Relaxed surfaces of BaSr11Fe8O24 (C2/m)

Miller indices refer to the conventional cell with roughly a = 11.1 Å, b = 11.1 Å, c = 10.5 Å, beta = 105.3°. A slab's termination, or an adsorbate's site, needn't be the most stable one. Unless it was free, the lattice is the bulk crystal's, which may come from another functional.

A (001) slab (2 Ba, 16 Fe, 48 O and 22 Sr atoms), relaxed in r2SCAN+U:
88
Lattice="7.8152 0 0 0.0001 7.8152 0 0 0 33.8955" pbc="T T F"
O 1.991 1.991 7.923
O 5.823 1.991 7.923
O 1.991 5.823 7.923
O 5.823 5.823 7.922
Sr 3.907 3.907 8.245
Sr 0 0 8.283
Sr 3.907 0 8.276
Sr 0 3.907 8.276
Fe 1.971 1.971 9.788
Fe 5.843 1.972 9.787
Fe 1.972 5.843 9.787
Fe 5.843 5.843 9.786
O 1.985 -0.001 10.095
O 5.829 -0.001 10.094
O -0.001 1.985 10.095
O -0.001 5.829 10.094
O 3.907 1.957 10.202
O 1.957 3.907 10.202
O 5.858 3.907 10.202
O 3.907 5.858 10.202
Sr 3.908 3.908 11.898
Sr 7.814 3.908 11.9
Sr 3.908 7.814 11.9
Ba 7.813 7.813 11.896
O 3.908 1.959 13.594
O 1.959 3.908 13.594
O 5.856 3.909 13.6
O 3.909 5.856 13.6
O 1.987 0 13.677
O 5.828 -0.001 13.684
O 0 1.987 13.677
O -0.001 5.828 13.684
Fe 1.969 1.968 13.99
Fe 5.847 1.969 13.997
Fe 1.969 5.847 13.997
Fe 5.847 5.847 14.004
Sr 3.904 0.004 15.55
Sr 0.004 3.904 15.55
Sr 0.004 0.004 15.551
Sr 3.904 3.904 15.564
O 1.979 1.979 15.875
O 5.836 1.98 15.882
O 1.98 5.836 15.882
O 5.836 5.836 15.893
O 0.026 0.026 18.003
O 3.882 0.026 18.013
O 0.026 3.882 18.013
O 3.883 3.883 18.02
Sr 1.958 1.958 18.331
Sr 5.858 1.958 18.346
Sr 1.958 5.858 18.346
Sr 5.858 5.858 18.344
Fe 0.015 0.015 19.892
Fe 3.894 0.015 19.898
Fe 0.015 3.894 19.898
Fe 3.894 3.894 19.905
O 5.863 0.034 20.212
O 5.862 3.875 20.219
O 0.034 5.863 20.212
O 3.875 5.862 20.219
O 1.953 0.006 20.296
O 0.006 1.953 20.296
O 3.903 1.954 20.302
O 1.954 3.903 20.302
Sr 1.954 1.954 21.997
Sr 5.863 1.954 21.996
Sr 1.954 5.863 21.996
Ba 5.864 5.864 22
O 1.955 0.004 23.694
O 0.005 1.955 23.694
O 3.906 1.955 23.693
O 1.955 3.906 23.693
O 5.863 0.033 23.801
O 5.863 3.878 23.8
O 0.033 5.863 23.801
O 3.878 5.863 23.8
Fe 0.02 0.02 24.109
Fe 3.891 0.019 24.108
Fe 0.019 3.891 24.108
Fe 3.891 3.891 24.108
Sr 5.862 1.955 25.62
Sr 1.955 5.862 25.62
Sr 5.862 5.862 25.612
Sr 1.955 1.955 25.65
O 0.039 0.039 25.973
O 3.871 0.039 25.973
O 0.04 3.871 25.973
O 3.871 3.871 25.972

A (110) slab (2 Ba, 16 Fe, 48 O and 22 Sr atoms), relaxed in r2SCAN+U with the first 36 atoms held:
88
Lattice="7.8152 0 0 -1.9531 10.2906 0 0 0 30.5121" pbc="T T F"
O 1.981 3.531 12.211
O 5.835 3.538 12.213
Sr 1.958 5.947 12.654
Sr 5.858 5.961 12.657
O 0.006 7.88 13.024
O 3.903 7.886 13.025
Sr 1.955 9.549 13.348
Sr 5.862 9.549 13.348
O 1.959 0.922 13.67
O 5.857 0.928 13.672
Sr 0.004 2.846 14.038
Sr 3.905 2.86 14.041
O 0.027 5.27 14.482
O 3.881 5.277 14.484
Fe 0.015 7.118 14.852
Fe 3.893 7.124 14.853
O 5.862 7.433 14.894
O 1.954 7.516 14.939
O 3.909 0.558 15.584
O 0 0.651 15.573
Fe 1.969 0.953 15.651
Fe 5.847 0.959 15.652
O 1.981 2.806 15.996
O 5.835 2.816 15.998
Sr 1.958 5.221 16.487
Sr 5.858 5.219 16.486
O 0.034 7.05 16.845
O 3.874 7.056 16.846
Sr 1.955 8.807 17.184
Ba 5.862 8.807 17.184
O 1.988 0.268 17.523
O 5.829 0.274 17.523
Sr 0.004 2.105 17.882
Sr 3.905 2.103 17.881
O 0.028 4.508 18.37
O 3.881 4.518 18.372
O 3.91 2.181 7.818
O -0.002 2.265 7.817
Fe 1.975 2.602 8.126
Fe 5.841 2.597 8.131
O 1.974 4.323 8.764
O 5.843 4.319 8.775
Sr 1.957 6.713 9.019
Sr 5.858 6.671 9.057
O 0.044 8.398 9.105
O 3.866 8.399 9.104
Ba 5.863 10.256 9.217
Sr 3.908 0.031 9.431
O 1.986 1.662 9.812
O 5.83 1.658 9.815
Sr 0.006 3.642 10.255
Sr 3.904 3.646 10.287
O 0.006 6.041 10.778
O 3.902 6.049 10.785
Fe 0.01 7.928 11.037
Fe 3.899 7.934 11.039
O 1.954 8.326 11.102
O 5.862 8.268 11.099
O 0 1.325 11.727
O 3.908 1.277 11.716
Fe 1.956 1.663 11.827
Fe 5.86 1.669 11.829
Fe 0.014 6.375 18.721
Fe 3.894 6.38 18.723
O 5.863 6.69 18.83
O 1.954 6.785 18.828
Fe 1.967 0.144 19.538
Fe 5.849 0.148 19.536
O 1.955 10.039 19.453
O 5.863 10.119 19.491
O 1.977 2.021 19.831
O 5.839 2.025 19.825
Sr 1.958 4.424 20.3
Sr 5.858 4.43 20.297
O 0.002 6.486 20.721
O 3.907 6.487 20.723
Sr 1.954 8.067 21.135
Sr 5.863 8.06 21.147
O 0.006 9.903 21.439
O 3.903 9.909 21.439
Sr 0 1.384 21.534
Sr 3.909 1.391 21.535
O -0.002 3.799 21.799
O 3.909 3.801 21.81
Fe 0.002 5.547 22.401
Fe 3.907 5.55 22.406
O 1.954 5.941 22.692
O 5.863 5.95 22.69
